Relaxed structures: P4/nmm LaOCl(001) on F-43m GaAs(100)

2 cells of LaOCl(001) on 2 of GaAs(100), with [1-10] along [001]; the film is strained by −2.5% and −2.5% in the plane and +3.1% along its normal. The learned potential PET-MAD placed the film on the substrate, for up to three pairs of terminations. DFT then relaxed up to 6 Å on each side of the interface, with the rest of the substrate held and the rest of the film rigid, and the same atoms of each slab alone.

The interface (16 As, 12 Cl, 16 Ga, 12 La and 12 O atoms), relaxed in r2SCAN+rVV10:
68
Lattice="3.9949 3.9949 0 -3.9949 3.9949 0 0 0 56" pbc="T T F"
Ga -3.994 3.994 7.019
As -0.006 2.286 7.114
As -0.003 5.702 7.113
Ga 1.994 1.995 8.621
Ga 1.993 5.991 8.62
As -2 3.992 10.069
As 1.999 3.991 10.068
Ga 0 0 11.476
Ga 0 3.995 11.476
As 0 1.998 12.889
As 0 5.992 12.889
Ga -1.998 1.998 14.301
Ga 1.998 1.998 14.301
As -1.998 3.995 15.713
As 1.997 3.995 15.713
Ga 0 0 17.126
Ga 0 3.995 17.126
As 0 1.998 18.538
As 0 5.992 18.538
Ga -1.998 1.998 19.951
Ga 1.998 1.998 19.951
As -1.998 3.995 21.363
As 1.997 3.995 21.363
Ga 0 0.002 22.781
Ga 0 3.997 22.764
As -0.002 2.013 24.181
As -0.002 5.983 24.181
Ga -2 2.002 25.61
Ga 1.995 2.002 25.609
As -2.291 4 27.088
As 2.283 3.999 27.088
Ga -0.004 3.999 27.363
Cl -0.001 2.083 29.439
Cl -0.001 5.914 29.44
La -2.003 3.999 30.793
La 2.001 3.999 30.793
O 0 0.004 32.04
O -1.998 2.002 32.055
O 1.997 2.002 32.054
O -0.001 3.999 32.066
La -0.001 2.005 33.312
La -0.001 5.995 33.312
Cl -1.998 4 34.679
Cl 1.997 4 34.679
Cl -0.001 2.003 36.533
Cl -0.001 5.998 36.533
La -1.999 4 37.897
La 1.996 4 37.897
O -0.001 0.006 39.157
O -1.998 2.002 39.16
O 1.997 2.002 39.16
O -0.001 4.001 39.157
La -0.001 2.003 40.419
La -0.001 5.998 40.419
Cl -1.998 4 41.784
Cl 1.997 4 41.784
Cl -0.001 2.003 43.638
Cl -0.001 5.998 43.638
La -1.996 4.001 45.016
La 1.999 4.001 45.016
O 0.005 0.006 46.272
O -1.993 2.004 46.273
O 2.002 2.004 46.273
O 0.005 4.001 46.272
La 0.002 2.003 47.533
La 0.002 5.998 47.533
Cl -1.996 4.002 48.982
Cl 1.999 4.002 48.982

The strained slab of P4/nmm LaOCl(001) alone (12 Cl, 12 La and 12 O atoms), relaxed in r2SCAN+rVV10:
36
Lattice="3.9949 3.9949 0 -3.9949 3.9949 0 0 0 33.6" pbc="T T F"
Cl -0.003 2.004 6.974
Cl -0.003 5.999 6.974
La -1.999 4.001 8.426
La 1.996 4.001 8.426
O 0 0.006 9.684
O -1.997 2.003 9.686
O 1.998 2.003 9.686
O 0 4.001 9.684
La -0.001 2.004 10.943
La -0.001 5.998 10.943
Cl -2 4 12.322
Cl 1.995 4 12.322
Cl -0.003 2.004 14.176
Cl -0.003 5.999 14.176
La -2.001 4.001 15.541
La 1.994 4.001 15.541
O -0.003 0.006 16.8
O -2 2.003 16.803
O 1.995 2.003 16.803
O -0.003 4.001 16.8
La -0.003 2.003 18.063
La -0.003 5.998 18.063
Cl -2 4 19.428
Cl 1.995 4 19.428
Cl -0.003 2.004 21.282
Cl -0.003 5.999 21.282
La -1.997 4.002 22.66
La 1.998 4.002 22.66
O 0.003 0.007 23.916
O -1.994 2.004 23.917
O 2 2.004 23.917
O 0.003 4.002 23.916
La 0 2.004 25.177
La 0 5.999 25.177
Cl -1.998 4.002 26.626
Cl 1.997 4.002 26.626

The interface (16 As, 12 Cl, 16 Ga, 12 La and 12 O atoms), relaxed in r2SCAN+rVV10:
68
Lattice="3.9949 3.9949 0 -3.9949 3.9949 0 0 0 60.48" pbc="T T F"
As 0.002 5.972 7.721
Ga -1.498 5.989 9.506
Ga 1.494 5.989 9.512
As -1.999 3.994 10.832
As 1.998 3.991 10.834
Ga 0 0.022 12.265
Ga -0.001 3.974 12.264
As 0 1.998 13.68
As 0 5.992 13.68
Ga -1.998 1.998 15.093
Ga 1.998 1.998 15.093
As -1.998 3.995 16.505
As 1.997 3.995 16.505
Ga 0 0 17.917
Ga 0 3.995 17.917
As 0 1.998 19.33
As 0 5.992 19.33
Ga -1.998 1.998 20.742
Ga 1.998 1.998 20.742
As -1.998 3.995 22.155
As 1.997 3.995 22.155
Ga 0 0 23.567
Ga 0 3.995 23.567
As -0.026 1.998 24.988
As 0.033 5.992 24.967
Ga -1.979 5.993 26.326
Ga 1.98 5.993 26.457
As 2.078 3.927 27.819
As -1.917 4.063 27.819
Ga 0.09 0.465 29.167
Ga 0.09 3.53 29.166
As -0.684 1.998 30.75
Cl -1.909 4.039 33.137
Cl 2.085 3.963 33.138
La 0.105 2.004 34.537
La 0.102 5.999 34.565
O -1.892 2.004 35.803
O -3.89 4.002 35.808
O 0.105 4.001 35.808
O -1.893 5.999 35.813
La -1.892 4.001 37.068
La 2.103 4.002 37.068
Cl 0.107 2.004 38.431
Cl 0.107 5.999 38.431
Cl -1.891 4.003 40.284
Cl 2.104 4.003 40.284
La 0.106 2.005 41.649
La 0.106 6 41.649
O -1.891 2.005 42.909
O -3.889 4.002 42.911
O 0.106 4.002 42.911
O -1.891 6 42.909
La -1.891 4.002 44.171
La 2.104 4.002 44.171
Cl 0.107 2.004 45.536
Cl 0.107 5.999 45.536
Cl -1.891 4.003 47.39
Cl 2.104 4.003 47.39
La 0.109 2.006 48.768
La 0.109 6.001 48.768
O -1.885 2.006 50.024
O -3.883 4.003 50.025
O 0.112 4.003 50.025
O -1.885 6.001 50.024
La -1.889 4.003 51.285
La 2.106 4.003 51.285
Cl 0.109 2.006 52.734
Cl 0.109 6.001 52.734
